Crystal record: SrRhNi (Imma)

SrRhNi was modelled from CaRhNi (Imma; itself a constructed crystal) by replacing Ca by Sr.

How was it computed?
r2SCAN: meta-GGA DFT, gave the structure
PBEsol: plane-wave DFT, relaxed for itself

Computing times, on virtual CPUs of a shared AMD EPYC server
Method | k-points | One run
r2SCAN | 10×10×10 | 2.3 min on 1 CPU
PBEsol | 10×10×10 | 59 s on 1 CPU
r2SCAN+rVV10 | 10×10×10 | 88 s on 1 CPU
HSE06 | 8×8×8 | 2.7 min on 8 CPUs
HISS | 8×8×8 | 94 s on 8 CPUs
One run is the wall time to compute the 6-atom cell from scratch, at fixed geometry with those k-points, plus any analysis of its bands, orbitals and charges, which differs between methods.

The properties listed below are for a state with no moment on Ni. The plasma energy is the unscreened one, from the bands' slopes on the Fermi surface, which was sampled on a fine grid of its own, and not on the k-mesh. It is not the plasmon's energy, which is shifted by transitions between bands. Among metals that have been measured, Drude fits to optical data mostly come within 10% of such values for simple and noble metals. They are up to about 40% lower for transition metals and their compounds, and lower still for strongly correlated ones. The mean over directions is a root mean square. The resistivity is only the part that phonons cause in a perfect, ordered crystal, by the Boltzmann equation with harmonic phonons and no thermal expansion. In tests, half of 74 compounds measured 1.1 to 2 times r2SCAN's value, or 1.2 to 2.1 times PBEsol's, in part from their defects. A quarter measured more, carbides often several times as much, and a few about a third less than was computed. The mean over directions is the inverse of the mean conductivity, and is near a polycrystal's value.

Where are the atoms?
{"space_group": "Imma (No. 74)", "abc_angstrom": [5.232, 5.454, 7.451], "angles": [90, 90, 90], "sites": [["Sr", "4e", 0, 0.25, 0.3756], ["Ni", "4d", 0.25, 0.25, 0.75], ["Rh", "4a", 0, 0, 0]]}

What does the calculation predict?
Method | Formation energy (eV/atom) | Volume per atom (Å³) | Resistivity from phonons at 300 K (mean over directions), in μΩ cm | Drude plasma energy (mean over directions), in eV
r2SCAN | −0.141 | 17.72 | 22.6 | 3.80
PBEsol | −0.135 | 17.24 | 24.6 | 3.68

It has no band gap in r2SCAN, and the states at the Fermi level are mainly Rh d and Ni d. It has none in HSE06 or HISS either.

What is known of its stability?
At 0 K, r2SCAN finds no imaginary vibration in a supercell of 48 atoms.